Relaxed structures from a DFT study of S on O's site next to interstitial H in HfO2 (P21/c); at a 3-fold site of O

They can include metastable forms, forms that only their symmetry keeps from distorting, and reference structures, such as a clean host or a free molecule. Many lattices were held, and may come from another functional. Learned potentials proposed many of the starting structures, and made any amorphous part.

A supercell with the defect (1 H, 32 Hf, 63 O and 1 S atoms, charge +3), relaxed in r2SCAN:
97
Lattice="1.7293 0 -10.4475 9.3624 0 5.2101 -5.1136 -10.3633 0.0068" pbc="T T T"
O -1.33 -8.599 -9.659
Hf 0.527 -2.327 -9.36
Hf -2.488 -10.113 -8.928
O 4.339 -0.827 -8.669
O -0.8 -6.119 -8.623
O 1.086 -3.825 -7.968
O 1.041 -9.001 -7.936
O 1.553 -6.497 -7.741
O 1.572 -1.313 -7.746
O -1.764 -9.444 -7.036
O 3.401 -4.305 -7.013
Hf -0.023 -5.382 -6.77
Hf 5.024 -0.154 -6.757
Hf 5.099 -5.398 -6.714
Hf 2.18 -7.984 -6.315
Hf 2.203 -2.789 -6.32
Hf 7.146 -2.593 -6.33
O 3.903 -6.919 -6.063
O -1.263 -6.815 -5.969
O 3.935 -1.715 -6.042
O 0.629 -3.917 -5.358
O 0.573 -9.082 -5.316
O 5.693 -9.147 -5.338
O 5.72 -3.884 -5.285
O 6.142 -6.518 -5.095
O 1.101 -6.429 -5.145
O 1.123 -1.252 -5.135
O 6.22 -1.234 -5.111
O 8.216 -3.644 -4.575
O 2.894 -8.651 -4.419
O -2.202 -8.593 -4.381
O 2.919 -3.424 -4.41
Hf -0.47 -7.529 -4.155
Hf -0.455 -2.377 -4.16
Hf 4.601 -7.594 -4.128
Hf 4.632 -2.379 -4.115
Hf 1.791 -4.963 -3.766
Hf -3.356 -10.15 -3.692
Hf 1.742 -10.143 -3.68
Hf 6.782 -5.078 -3.659
O 3.501 -6.021 -3.456
O 8.568 -0.957 -3.455
O 3.48 -0.844 -3.428
O -1.633 -5.936 -3.273
O 0.163 -9.023 -2.7
O 5.277 -9.036 -2.722
O 0.205 -3.862 -2.736
O 5.279 -3.861 -2.71
O 0.78 -6.579 -2.552
O 5.775 -6.519 -2.493
O 5.789 -1.351 -2.51
O 0.675 -1.341 -2.522
O 7.64 -4.259 -1.9
O -2.626 -9.501 -1.782
O 2.508 -9.539 -1.811
O 2.451 -4.357 -1.801
H -1.56 -7.966 -1.48
Hf -0.545 -5.396 -1.537
Hf 4.183 -5.387 -1.535
Hf 4.24 -0.231 -1.533
Hf 9.353 -0.238 -1.539
Hf 1.374 -8.042 -1.082
Hf 6.413 -7.982 -1.077
Hf 1.374 -2.771 -1.104
Hf 6.439 -2.807 -1.092
O -1.863 -7.174 -0.995
O 3.068 -6.941 -0.819
O 3.085 -1.741 -0.823
O 8.161 -1.735 -0.812
O -0.233 -9.121 -0.095
O 4.864 -9.113 -0.105
O -0.144 -3.906 -0.115
O 4.862 -3.937 -0.123
O 0.291 -6.443 0.11
O 5.342 -6.437 0.099
O 5.376 -1.264 0.103
O 0.255 -1.247 0.089
O 2.071 -8.63 0.825
O 7.172 -3.483 0.848
O 2.105 -3.431 0.825
Hf -1.292 -7.588 1.135
Hf 3.781 -7.573 1.088
Hf 3.799 -2.352 1.077
Hf 5.966 -5.023 1.418
Hf 0.895 -10.147 1.516
Hf 0.949 -4.953 1.545
O 2.693 -6.007 1.808
O 7.722 -0.868 1.774
O 4.41 -9.03 2.52
O 4.606 -3.811 2.517
O 4.877 -1.26 2.695
O 4.995 -6.493 2.757
O 1.602 -9.534 3.431
Hf 8.434 -0.248 3.659
Hf 5.451 -8.047 4.134
O 7.288 -1.819 4.354
S 6.574 -4.753 4.591

A supercell with the defect (1 H, 32 Hf, 63 O and 1 S atoms, charge +3), relaxed in HSE06:
97
Lattice="1.7293 0 -10.4475 9.3624 0 5.2101 -5.1136 -10.3633 0.0068" pbc="T T T"
O -1.323 -8.611 -9.673
Hf 0.522 -2.324 -9.356
Hf -2.485 -10.111 -8.928
O 4.327 -0.842 -8.65
O -0.806 -6.126 -8.615
O 1.099 -3.825 -7.974
O 1.05 -9.002 -7.945
O 1.542 -6.496 -7.736
O 1.561 -1.311 -7.74
O -1.755 -9.428 -7.052
O 3.416 -4.286 -7.033
Hf -0.028 -5.382 -6.77
Hf 5.017 -0.152 -6.757
Hf 5.095 -5.4 -6.714
Hf 2.183 -7.983 -6.316
Hf 2.209 -2.789 -6.32
Hf 7.144 -2.589 -6.326
O 3.89 -6.901 -6.044
O -1.269 -6.804 -5.957
O 3.925 -1.696 -6.022
O 0.64 -3.915 -5.365
O 0.582 -9.078 -5.323
O 5.703 -9.145 -5.347
O 5.73 -3.88 -5.29
O 6.134 -6.518 -5.091
O 1.09 -6.429 -5.139
O 1.113 -1.253 -5.128
O 6.214 -1.237 -5.105
O 8.222 -3.651 -4.581
O 2.905 -8.666 -4.438
O -2.19 -8.608 -4.399
O 2.933 -3.444 -4.431
Hf -0.472 -7.529 -4.156
Hf -0.459 -2.376 -4.161
Hf 4.597 -7.593 -4.13
Hf 4.629 -2.38 -4.115
Hf 1.796 -4.963 -3.767
Hf -3.351 -10.149 -3.691
Hf 1.748 -10.142 -3.68
Hf 6.784 -5.08 -3.656
O 3.489 -6.04 -3.438
O 8.565 -0.962 -3.44
O 3.467 -0.864 -3.407
O -1.639 -5.94 -3.262
O 0.175 -9.026 -2.706
O 5.288 -9.034 -2.729
O 0.212 -3.868 -2.741
O 5.287 -3.864 -2.715
O 0.772 -6.577 -2.547
O 5.769 -6.513 -2.488
O 0.664 -1.341 -2.515
O 5.781 -1.349 -2.503
O 7.646 -4.251 -1.911
O -2.614 -9.484 -1.799
O 2.52 -9.521 -1.829
O 2.465 -4.335 -1.821
H -1.564 -7.963 -1.461
Hf -0.546 -5.397 -1.537
Hf 4.178 -5.386 -1.536
Hf 4.237 -0.232 -1.534
Hf 9.35 -0.237 -1.539
Hf 1.378 -8.043 -1.083
Hf 6.419 -7.981 -1.077
Hf 1.378 -2.771 -1.102
Hf 6.444 -2.808 -1.092
O -1.867 -7.169 -0.986
O 3.055 -6.922 -0.8
O 3.071 -1.719 -0.801
O 8.153 -1.721 -0.797
O -0.223 -9.119 -0.102
O 4.876 -9.11 -0.112
O -0.136 -3.905 -0.123
O 4.874 -3.937 -0.13
O 0.281 -6.442 0.114
O 5.334 -6.439 0.106
O 5.365 -1.266 0.11
O 0.243 -1.248 0.097
O 2.083 -8.651 0.804
O 2.119 -3.451 0.805
O 7.18 -3.495 0.832
Hf -1.296 -7.587 1.136
Hf 3.776 -7.573 1.086
Hf 3.794 -2.35 1.077
Hf 5.969 -5.024 1.413
Hf 0.899 -10.147 1.516
Hf 0.953 -4.951 1.545
O 2.68 -6.027 1.827
O 7.71 -0.886 1.791
O 4.421 -9.032 2.514
O 4.625 -3.807 2.511
O 4.865 -1.258 2.705
O 4.983 -6.49 2.761
O 1.613 -9.516 3.412
Hf 8.43 -0.251 3.658
Hf 5.452 -8.049 4.131
O 7.278 -1.806 4.371
S 6.573 -4.748 4.597

A supercell with the defect (1 H, 32 Hf, 63 O and 1 S atoms, charge +3), relaxed in PBEsol:
97
Lattice="1.7293 0 -10.4475 9.3624 0 5.2101 -5.1136 -10.3633 0.0068" pbc="T T T"
O -1.328 -8.6 -9.661
Hf 0.527 -2.324 -9.358
Hf -2.489 -10.108 -8.927
O 4.336 -0.83 -8.665
O -0.8 -6.117 -8.626
O 1.088 -3.824 -7.964
O 1.043 -9.002 -7.936
O 1.553 -6.497 -7.741
O 1.573 -1.313 -7.745
O -1.76 -9.444 -7.039
O 3.404 -4.303 -7.015
Hf -0.022 -5.387 -6.769
Hf 5.028 -0.16 -6.757
Hf 5.1 -5.401 -6.714
Hf 2.178 -7.988 -6.315
Hf 2.2 -2.794 -6.32
Hf 7.145 -2.6 -6.328
O 3.901 -6.917 -6.06
O -1.264 -6.817 -5.97
O 3.933 -1.715 -6.038
O 0.629 -3.918 -5.356
O 0.575 -9.083 -5.314
O 5.692 -9.148 -5.336
O 5.722 -3.886 -5.285
O 6.142 -6.519 -5.098
O 1.099 -6.428 -5.145
O 1.122 -1.25 -5.135
O 6.219 -1.234 -5.113
O 8.216 -3.64 -4.575
O 2.897 -8.651 -4.422
O -2.198 -8.596 -4.388
O 2.922 -3.425 -4.412
Hf -0.469 -7.523 -4.153
Hf -0.454 -2.372 -4.159
Hf 4.602 -7.589 -4.126
Hf 4.633 -2.374 -4.115
Hf 1.787 -4.958 -3.765
Hf -3.358 -10.142 -3.692
Hf 1.74 -10.138 -3.681
Hf 6.782 -5.073 -3.663
O 3.497 -6.021 -3.453
O 8.567 -0.954 -3.454
O 3.475 -0.845 -3.423
O -1.633 -5.936 -3.273
O 0.166 -9.023 -2.7
O 5.28 -9.035 -2.72
O 0.204 -3.86 -2.733
O 5.281 -3.86 -2.71
O 0.781 -6.581 -2.553
O 5.774 -6.52 -2.496
O 5.79 -1.351 -2.512
O 0.674 -1.339 -2.522
O 7.642 -4.261 -1.901
O -2.61 -9.481 -1.789
O 2.511 -9.538 -1.814
O 2.452 -4.357 -1.803
H -1.588 -7.996 -1.476
Hf -0.546 -5.401 -1.535
Hf 4.186 -5.391 -1.535
Hf 4.245 -0.235 -1.533
Hf 9.356 -0.243 -1.54
Hf 1.372 -8.046 -1.083
Hf 6.413 -7.987 -1.079
Hf 1.369 -2.776 -1.104
Hf 6.438 -2.814 -1.093
O -1.864 -7.17 -0.989
O 3.066 -6.94 -0.817
O 3.078 -1.735 -0.82
O 8.16 -1.735 -0.812
O -0.232 -9.121 -0.095
O 4.865 -9.113 -0.104
O -0.153 -3.909 -0.112
O 4.861 -3.936 -0.123
O 0.294 -6.445 0.112
O 5.342 -6.434 0.096
O 5.375 -1.263 0.1
O 0.254 -1.246 0.088
O 2.075 -8.633 0.822
O 7.175 -3.484 0.842
O 2.104 -3.432 0.819
Hf -1.289 -7.583 1.133
Hf 3.783 -7.567 1.087
Hf 3.8 -2.347 1.076
Hf 5.964 -5.019 1.418
Hf 0.893 -10.143 1.516
Hf 0.946 -4.949 1.545
O 2.691 -6.007 1.811
O 7.719 -0.871 1.776
O 4.413 -9.029 2.522
O 4.608 -3.81 2.517
O 4.877 -1.262 2.693
O 4.997 -6.49 2.756
O 1.606 -9.532 3.429
Hf 8.435 -0.255 3.661
Hf 5.445 -8.046 4.136
O 7.288 -1.824 4.355
S 6.568 -4.768 4.597

A supercell with the defect (1 H, 32 Hf, 63 O and 1 S atoms, charge +3), relaxed in RPBE:
97
Lattice="1.7293 0 -10.4475 9.3624 0 5.2101 -5.1136 -10.3633 0.0068" pbc="T T T"
O -1.345 -8.572 -9.633
Hf 0.533 -2.331 -9.367
Hf -2.489 -10.113 -8.927
O 4.362 -0.795 -8.704
O -0.793 -6.106 -8.636
O 1.071 -3.824 -7.961
O 1.026 -8.997 -7.926
O 1.569 -6.501 -7.751
O 1.587 -1.318 -7.755
O -1.784 -9.478 -7.002
O 3.373 -4.346 -6.974
Hf -0.02 -5.384 -6.771
Hf 5.032 -0.16 -6.758
Hf 5.103 -5.396 -6.711
Hf 2.177 -7.985 -6.314
Hf 2.198 -2.79 -6.321
Hf 7.156 -2.604 -6.337
O 3.928 -6.96 -6.102
O 3.961 -1.756 -6.079
O -1.253 -6.838 -5.991
O 5.675 -9.152 -5.326
O 0.556 -9.09 -5.305
O 0.613 -3.92 -5.35
O 5.713 -3.892 -5.276
O 1.113 -6.426 -5.155
O 6.148 -6.518 -5.097
O 1.138 -1.246 -5.145
O 6.237 -1.233 -5.121
O 8.213 -3.645 -4.574
O 2.868 -8.616 -4.384
O 2.891 -3.383 -4.37
O -2.229 -8.558 -4.345
Hf -0.471 -7.527 -4.154
Hf -0.454 -2.373 -4.161
Hf 4.601 -7.595 -4.124
Hf 4.633 -2.377 -4.117
Hf 1.787 -4.962 -3.767
Hf -3.36 -10.149 -3.691
Hf 1.734 -10.144 -3.679
Hf 6.776 -5.076 -3.657
O 3.525 -5.981 -3.493
O 8.576 -0.942 -3.489
O 3.507 -0.801 -3.468
O -1.618 -5.915 -3.296
O 0.146 -9.016 -2.69
O 5.261 -9.036 -2.713
O 5.264 -3.856 -2.699
O 0.193 -3.848 -2.733
O 0.793 -6.582 -2.563
O 5.78 -6.528 -2.495
O 5.802 -1.355 -2.519
O 0.69 -1.341 -2.531
O 7.627 -4.275 -1.878
O 2.483 -9.574 -1.778
O 2.415 -4.404 -1.76
O -2.647 -9.534 -1.747
H -1.551 -7.983 -1.504
Hf -0.544 -5.391 -1.542
Hf 4.182 -5.387 -1.531
Hf 4.242 -0.231 -1.533
Hf 9.355 -0.241 -1.542
Hf 1.37 -8.04 -1.081
Hf 6.407 -7.985 -1.073
Hf 1.369 -2.77 -1.107
Hf 6.433 -2.806 -1.088
O -1.858 -7.184 -1.022
O 3.095 -6.981 -0.854
O 3.114 -1.787 -0.865
O 8.178 -1.764 -0.841
O -0.248 -9.125 -0.087
O 4.846 -9.119 -0.094
O -0.161 -3.913 -0.107
O 4.845 -3.938 -0.112
O 0.304 -6.443 0.102
O 5.354 -6.429 0.093
O 5.389 -1.257 0.094
O 0.269 -1.243 0.078
O 2.042 -8.585 0.865
O 2.073 -3.39 0.862
O 7.151 -3.449 0.884
Hf -1.289 -7.584 1.132
Hf 3.785 -7.57 1.09
Hf 3.801 -2.355 1.076
Hf 5.964 -5.018 1.428
Hf 0.892 -10.145 1.516
Hf 0.947 -4.956 1.545
O 7.748 -0.825 1.736
O 2.725 -5.962 1.772
O 4.393 -9.022 2.531
O 4.584 -3.814 2.528
O 4.892 -1.268 2.68
O 5.017 -6.491 2.758
O 1.574 -9.576 3.471
Hf 8.435 -0.248 3.659
Hf 5.447 -8.045 4.141
O 7.319 -1.865 4.307
S 6.565 -4.777 4.585
